Relaxed structures from a DFT study of SiBr4 adsorbed on Si(100)-(2×1), with one Cl on each dimer atom

They can include metastable forms and reference structures, such as a clean host or a free molecule. Learned potentials proposed many of the starting structures, and made any amorphous part.

A slab (Br4Cl8H16Si57), relaxed in r2SCAN+rVV10 with the first 32 atoms held:
85
Lattice="10.8715 0 0 0 10.8715 0 0 0 32" pbc="T T F"
H 0.805 0.805 5.004
H 6.24 0.804 5
H 1.913 1.913 5.004
H 7.35 1.914 5
H 3.523 3.523 5.004
H 8.958 3.522 5
H 4.63 4.63 5.004
H 10.068 4.632 5
H 0.804 6.24 5
H 6.241 6.241 5.004
H 7.348 7.348 5.004
H 1.914 7.35 5
H 3.522 8.958 5
H 8.959 8.959 5.004
H 4.632 10.068 5
H 10.066 10.066 5.004
Si 0 0 5.927
Si 5.436 0 5.927
Si 2.718 2.718 5.927
Si 8.154 2.718 5.927
Si 0 5.436 5.927
Si 5.436 5.436 5.927
Si 2.718 8.154 5.927
Si 8.154 8.154 5.927
Si 4.077 1.359 7.286
Si 9.513 1.359 7.286
Si 1.359 4.077 7.286
Si 6.795 4.077 7.286
Si 4.077 6.795 7.286
Si 9.513 6.795 7.286
Si 1.359 9.513 7.286
Si 6.795 9.513 7.286
Si 8.132 0.022 8.643
Si 5.457 2.697 8.644
Si 10.85 2.74 8.642
Si 8.175 5.414 8.643
Si 2.697 5.457 8.643
Si 0.022 8.132 8.643
Si 5.414 8.176 8.642
Si 2.74 10.85 8.643
Si 1.361 1.362 9.921
Si 4.077 4.077 9.926
Si 6.792 6.793 9.921
Si 9.512 9.513 9.921
Si 6.795 1.359 10.079
Si 9.513 4.076 10.077
Si 1.361 6.794 10.078
Si 4.078 9.513 10.077
Si 0.001 0.003 11.24
Si 2.718 2.718 11.249
Si 5.436 5.437 11.249
Si 8.15 8.153 11.24
Si 5.436 0 11.476
Si 8.154 2.718 11.476
Si 0.001 5.433 11.473
Si 2.721 8.153 11.473
Si 9.58 1.292 12.725
Si 4.012 1.424 12.728
Si 1.424 4.011 12.732
Si 6.73 4.142 12.728
Si 4.143 6.73 12.732
Si 9.445 6.86 12.716
Si 6.862 9.445 12.725
Si 1.294 9.58 12.716
Si 2.216 0.499 13.939
Si 0.505 2.21 13.943
Si 4.932 3.222 13.943
Si 3.221 4.933 13.945
Si 7.655 5.938 13.939
Si 5.944 7.649 13.943
Si 10.371 8.654 13.923
Si 8.659 10.367 13.936
Cl 0.036 8.117 15.835
Cl 8.149 0.005 15.863
Cl 0.013 2.696 15.884
Cl 5.426 2.728 15.879
Cl 2.726 5.428 15.882
Cl 8.161 5.445 15.873
Cl 5.458 8.141 15.884
Cl 2.708 10.865 15.873
Br 8.251 8.232 18.652
Br 10.797 10.764 18.655
Br 0.791 7.346 19.31
Si 10.124 8.893 19.584
Br 9.801 9.216 21.729

A slab (Br4Cl8H16Si57), relaxed in r2SCAN+rVV10 with the first 32 atoms held:
85
Lattice="10.8715 0 0 0 10.8715 0 0 0 32" pbc="T T F"
H 0.805 0.805 5.004
H 6.24 0.804 5
H 1.913 1.913 5.004
H 7.35 1.914 5
H 3.523 3.523 5.004
H 8.958 3.522 5
H 4.63 4.63 5.004
H 10.068 4.632 5
H 0.804 6.24 5
H 6.241 6.241 5.004
H 7.348 7.348 5.004
H 1.914 7.35 5
H 3.522 8.958 5
H 8.959 8.959 5.004
H 4.632 10.068 5
H 10.066 10.066 5.004
Si 0 0 5.927
Si 5.436 0 5.927
Si 2.718 2.718 5.927
Si 8.154 2.718 5.927
Si 0 5.436 5.927
Si 5.436 5.436 5.927
Si 2.718 8.154 5.927
Si 8.154 8.154 5.927
Si 4.077 1.359 7.286
Si 9.513 1.359 7.286
Si 1.359 4.077 7.286
Si 6.795 4.077 7.286
Si 4.077 6.795 7.286
Si 9.513 6.795 7.286
Si 1.359 9.513 7.286
Si 6.795 9.513 7.286
Si 8.133 0.022 8.643
Si 5.458 2.696 8.644
Si 10.85 2.739 8.642
Si 8.176 5.414 8.643
Si 2.698 5.457 8.643
Si 0.022 8.132 8.643
Si 5.415 8.175 8.642
Si 2.74 10.85 8.643
Si 1.36 1.36 9.922
Si 4.079 4.077 9.924
Si 6.794 6.794 9.922
Si 9.513 9.512 9.923
Si 6.797 1.359 10.079
Si 9.513 4.075 10.078
Si 1.361 6.793 10.077
Si 4.08 9.512 10.077
Si 0.001 0.001 11.244
Si 2.719 2.719 11.245
Si 5.439 5.435 11.248
Si 8.151 8.153 11.244
Si 8.157 2.716 11.478
Si 0.002 5.431 11.473
Si 2.723 8.151 11.473
Si 5.439 10.87 11.475
Si 9.581 1.29 12.731
Si 4.015 1.425 12.722
Si 1.426 4.009 12.73
Si 6.732 4.142 12.73
Si 4.145 6.728 12.73
Si 9.446 6.856 12.716
Si 6.863 9.446 12.731
Si 1.298 9.577 12.717
Si 2.222 0.498 13.934
Si 0.509 2.208 13.943
Si 4.936 3.218 13.941
Si 3.224 4.93 13.944
Si 7.655 5.939 13.943
Si 5.942 7.648 13.944
Si 10.376 8.648 13.923
Si 8.667 10.36 13.943
Cl 0.014 8.118 15.844
Cl 0.021 2.696 15.884
Cl 5.436 2.716 15.875
Cl 2.725 5.427 15.879
Cl 8.16 5.449 15.878
Cl 5.446 8.142 15.883
Cl 8.188 10.84 15.887
Cl 2.731 10.866 15.861
Br 2.698 8.215 18.56
Br 0.183 10.768 18.723
Br 10.197 7.357 19.419
Si 0.887 8.888 19.608
Br 1.352 9.201 21.728

A slab (Br4Cl8H16Si57), relaxed in r2SCAN+rVV10 with the first 32 atoms held:
85
Lattice="10.8715 0 0 0 10.8715 0 0 0 32" pbc="T T F"
H 0.805 0.805 5.004
H 6.24 0.804 5
H 1.913 1.913 5.004
H 7.35 1.914 5
H 3.523 3.523 5.004
H 8.958 3.522 5
H 4.63 4.63 5.004
H 10.068 4.632 5
H 0.804 6.24 5
H 6.241 6.241 5.004
H 7.348 7.348 5.004
H 1.914 7.35 5
H 3.522 8.958 5
H 8.959 8.959 5.004
H 4.632 10.068 5
H 10.066 10.066 5.004
Si 0 0 5.927
Si 5.436 0 5.927
Si 2.718 2.718 5.927
Si 8.154 2.718 5.927
Si 0 5.436 5.927
Si 5.436 5.436 5.927
Si 2.718 8.154 5.927
Si 8.154 8.154 5.927
Si 4.077 1.359 7.286
Si 9.513 1.359 7.286
Si 1.359 4.077 7.286
Si 6.795 4.077 7.286
Si 4.077 6.795 7.286
Si 9.513 6.795 7.286
Si 1.359 9.513 7.286
Si 6.795 9.513 7.286
Si 8.132 0.022 8.643
Si 5.457 2.696 8.645
Si 10.85 2.74 8.642
Si 8.175 5.414 8.644
Si 2.697 5.457 8.643
Si 0.022 8.132 8.644
Si 5.414 8.176 8.642
Si 2.74 10.85 8.644
Si 1.36 1.362 9.922
Si 4.076 4.077 9.926
Si 6.792 6.794 9.922
Si 9.512 9.513 9.923
Si 6.795 1.359 10.079
Si 9.513 4.075 10.078
Si 1.361 6.793 10.078
Si 4.079 9.513 10.078
Si 0 0.004 11.241
Si 5.436 5.436 11.248
Si 8.15 8.154 11.242
Si 2.717 2.718 11.25
Si 5.437 -0.001 11.478
Si 8.155 2.717 11.477
Si 0.002 5.432 11.473
Si 2.722 8.152 11.473
Si 9.58 1.293 12.728
Si 4.012 1.424 12.73
Si 1.424 4.011 12.734
Si 6.73 4.142 12.728
Si 4.144 6.729 12.732
Si 9.445 6.858 12.715
Si 6.863 9.447 12.73
Si 1.296 9.581 12.715
Si 2.214 0.499 13.941
Si 0.505 2.21 13.946
Si 4.934 3.221 13.944
Si 3.222 4.932 13.947
Si 7.657 5.937 13.941
Si 5.945 7.648 13.944
Si 10.374 8.652 13.92
Si 8.664 10.364 13.941
Cl 0.034 8.115 15.832
Cl 0.013 2.691 15.887
Cl 5.433 2.723 15.878
Cl 2.725 5.427 15.884
Cl 8.166 5.439 15.872
Cl 5.447 8.143 15.882
Cl 2.702 10.867 15.877
Cl 8.179 10.858 15.878
Br 8.101 8.166 18.63
Br 0.015 10.418 18.86
Br 0.525 6.877 19.194
Si 10.025 8.544 19.613
Br 9.725 8.697 21.781

A slab (Br4Cl8H16Si57), relaxed in r2SCAN+rVV10 with the first 32 atoms held:
85
Lattice="10.8715 0 0 0 10.8715 0 0 0 32" pbc="T T F"
H 0.805 0.805 5.004
H 6.24 0.804 5
H 1.913 1.913 5.004
H 7.35 1.914 5
H 3.523 3.523 5.004
H 8.958 3.522 5
H 4.63 4.63 5.004
H 10.068 4.632 5
H 0.804 6.24 5
H 6.241 6.241 5.004
H 7.348 7.348 5.004
H 1.914 7.35 5
H 3.522 8.958 5
H 8.959 8.959 5.004
H 4.632 10.068 5
H 10.066 10.066 5.004
Si 0 0 5.927
Si 5.436 0 5.927
Si 2.718 2.718 5.927
Si 8.154 2.718 5.927
Si 0 5.436 5.927
Si 5.436 5.436 5.927
Si 2.718 8.154 5.927
Si 8.154 8.154 5.927
Si 4.077 1.359 7.286
Si 9.513 1.359 7.286
Si 1.359 4.077 7.286
Si 6.795 4.077 7.286
Si 4.077 6.795 7.286
Si 9.513 6.795 7.286
Si 1.359 9.513 7.286
Si 6.795 9.513 7.286
Si 8.132 0.022 8.642
Si 5.458 2.696 8.643
Si 10.85 2.74 8.643
Si 8.176 5.414 8.644
Si 2.696 5.458 8.642
Si 0.022 8.132 8.644
Si 5.415 8.175 8.643
Si 2.739 10.85 8.644
Si 1.358 1.36 9.923
Si 4.077 4.079 9.922
Si 6.796 6.796 9.924
Si 9.51 9.512 9.921
Si 6.797 1.359 10.077
Si 9.514 4.077 10.079
Si 1.359 6.793 10.078
Si 4.077 9.511 10.077
Si 10.867 0 11.242
Si 2.717 2.721 11.242
Si 5.436 5.437 11.245
Si 8.155 8.154 11.248
Si 8.155 2.718 11.476
Si 0.001 5.435 11.478
Si 2.719 8.15 11.473
Si 5.439 10.87 11.472
Si 9.579 1.293 12.729
Si 4.014 1.427 12.715
Si 1.425 4.009 12.731
Si 6.73 4.143 12.724
Si 4.143 6.728 12.729
Si 9.449 6.861 12.73
Si 6.86 9.447 12.729
Si 1.29 9.576 12.716
Si 2.22 0.498 13.92
Si 0.509 2.207 13.942
Si 4.937 3.216 13.937
Si 3.226 4.928 13.942
Si 7.651 5.938 13.941
Si 5.94 7.649 13.944
Si 10.37 8.66 13.942
Si 8.656 10.368 13.944
Cl 2.74 10.836 15.836
Cl 0.023 2.685 15.885
Cl 5.443 2.705 15.864
Cl 2.732 5.429 15.88
Cl 8.15 5.437 15.874
Cl 5.447 8.145 15.88
Cl 0.002 8.174 15.879
Cl 8.156 10.862 15.88
Br 2.823 2.786 18.631
Br 5.108 0.023 18.713
Br 1.615 10.361 19.343
Si 3.292 0.881 19.608
Br 3.629 1.215 21.75
